Relaxed structures from a DFT study of cyclo[C(CH3)N(CH3)SiN(CH3)] adsorbed on Ru(10-11)

They can include metastable forms and reference structures, such as a clean host or a free molecule. Learned potentials proposed many of the starting structures, and made any amorphous part.

A slab (C4H9N2Ru56Si), relaxed in rev-vdW-DF2 with the first 28 atoms held:
72
Lattice="9.7555 0 0 -4.8777 9.4871 0 0 0 25" pbc="T T F"
Ru 3.493 0 6
Ru 8.371 1.355 6
Ru 3.493 2.711 6
Ru -1.385 4.066 6
Ru 3.493 5.421 6
Ru -1.385 6.777 6
Ru 3.493 8.132 6
Ru 0.866 0 6.343
Ru 5.743 1.355 6.343
Ru 0.866 2.711 6.343
Ru 5.744 4.066 6.343
Ru 0.866 5.421 6.343
Ru 5.744 6.777 6.343
Ru 0.866 8.132 6.343
Ru 7.241 0 8.058
Ru 2.363 1.355 8.058
Ru 7.241 2.711 8.058
Ru 2.363 4.066 8.058
Ru -2.515 5.421 8.058
Ru 2.363 6.777 8.058
Ru -2.515 8.132 8.058
Ru 4.614 0 8.401
Ru -0.264 1.355 8.401
Ru 4.614 2.711 8.401
Ru -0.264 4.066 8.401
Ru 4.614 5.421 8.401
Ru -0.264 6.777 8.401
Ru 4.614 8.132 8.401
Ru 6.105 1.365 10.143
Ru 1.21 2.71 10.146
Ru 6.089 4.081 10.146
Ru 1.228 5.424 10.143
Ru 6.081 6.793 10.108
Ru -3.676 9.482 10.108
Ru 1.24 8.137 10.17
Ru 8.347 0.011 10.471
Ru 3.479 1.333 10.505
Ru 8.342 2.723 10.48
Ru 3.467 4.063 10.479
Ru -1.398 5.452 10.503
Ru 3.473 6.771 10.472
Ru -1.379 8.136 10.517
Ru 0.128 1.345 12.136
Ru 4.996 2.743 12.133
Ru 0.119 4.043 12.131
Ru 5.007 5.441 12.14
Ru 4.982 8.136 12.139
Ru 5.04 0.049 12.198
Ru 0.167 6.738 12.198
Ru 7.263 1.432 12.422
Ru 2.331 2.707 12.418
Ru 7.209 4.074 12.416
Ru 2.389 5.351 12.423
Ru 2.306 0.033 12.48
Ru -2.571 6.751 12.486
Ru 2.398 8.137 12.532
Si -1.119 8.132 13.882
N 0.363 7.02 14.298
N 0.356 9.253 14.298
C 1.33 8.14 14.408
H 6.242 1.483 15.044
H 4.465 1.578 14.98
H -0.391 5.202 14.982
H 1.385 5.308 15.039
C 5.31 0.91 15.202
C 0.449 5.875 15.201
H 2.895 7.26 15.594
C 2.242 8.143 15.613
H 2.891 9.029 15.591
H 5.256 0.584 16.254
H 0.399 6.199 16.254
H 1.676 8.143 16.564

A slab (C4H9N2Ru56Si), relaxed in rev-vdW-DF2 with the first 28 atoms held:
72
Lattice="9.7555 0 0 -4.8777 9.4871 0 0 0 25" pbc="T T F"
Ru 3.493 0 6
Ru 8.371 1.355 6
Ru 3.493 2.711 6
Ru -1.385 4.066 6
Ru 3.493 5.421 6
Ru -1.385 6.777 6
Ru 3.493 8.132 6
Ru 0.866 0 6.343
Ru 5.743 1.355 6.343
Ru 0.866 2.711 6.343
Ru 5.744 4.066 6.343
Ru 0.866 5.421 6.343
Ru 5.744 6.777 6.343
Ru 0.866 8.132 6.343
Ru 7.241 0 8.058
Ru 2.363 1.355 8.058
Ru 7.241 2.711 8.058
Ru 2.363 4.066 8.058
Ru -2.515 5.421 8.058
Ru 2.363 6.777 8.058
Ru -2.515 8.132 8.058
Ru 4.614 0 8.401
Ru -0.264 1.355 8.401
Ru 4.614 2.711 8.401
Ru -0.264 4.066 8.401
Ru 4.614 5.421 8.401
Ru -0.264 6.777 8.401
Ru 4.614 8.132 8.401
Ru 6.101 1.361 10.148
Ru 1.218 2.72 10.149
Ru 1.221 5.431 10.144
Ru 1.227 8.137 10.139
Ru 1.216 0.016 10.16
Ru 6.101 4.075 10.155
Ru 6.11 6.781 10.172
Ru 8.384 0.001 10.506
Ru 3.473 1.362 10.485
Ru 8.348 2.709 10.488
Ru 3.468 4.063 10.486
Ru -1.396 5.413 10.47
Ru 3.496 6.792 10.485
Ru -1.417 8.135 10.478
Ru 5.008 2.708 12.148
Ru 0.114 4.091 12.14
Ru 5.018 5.398 12.133
Ru 0.114 6.777 12.142
Ru 0.15 9.485 12.128
Ru 0.125 1.398 12.216
Ru 4.979 8.091 12.198
Ru 7.203 1.361 12.428
Ru 2.363 2.768 12.424
Ru 7.215 4.062 12.432
Ru 2.332 5.426 12.412
Ru 2.308 8.126 12.41
Ru 2.453 0.016 12.451
Ru -2.499 6.786 12.545
Si 0.55 0.301 14.261
N 5.188 7.934 14.312
C -3.12 7.632 14.463
N -2.623 9.031 14.503
H 4.202 6.125 14.813
H 3.206 7.598 14.901
C 4.21 7.19 15.104
H -0.588 8.868 15.052
H 3.559 0.991 15.255
C -1.501 9.401 15.367
H 6.56 5.774 15.547
H -1.636 6.609 15.637
C -2.724 6.762 15.633
H 4.421 7.283 16.183
H -1.722 9.175 16.424
H -3.019 7.215 16.6
